Relaxed surfaces of NLa2Ca2In2 (I4/mmm)

Miller indices refer to the conventional cell with roughly a = 5.1 Å, c = 16.1 Å. A slab's termination, or an adsorbate's site, needn't be the most stable one. Unless it was free, the lattice is the bulk crystal's, which may come from another functional.

A (001) slab (4 Ca, 4 In, 4 La and 2 N atoms), relaxed in r2SCAN with the first 4 atoms held:
14
Lattice="5.0742 0 0 0 5.0742 0 0 0 29.1744" pbc="T T F"
In 2.537 2.537 12.697
Ca 0 0 13.208
Ca 2.537 2.537 15.966
In 0 0 16.478
Ca 0 0 7.99
In 2.537 2.537 8.273
N 0 0 10.426
La 2.537 0 10.505
La 0 2.537 10.505
La 2.537 0 18.67
La 0 2.537 18.67
N 2.537 2.537 18.748
In 0 0 20.902
Ca 2.537 2.537 21.184
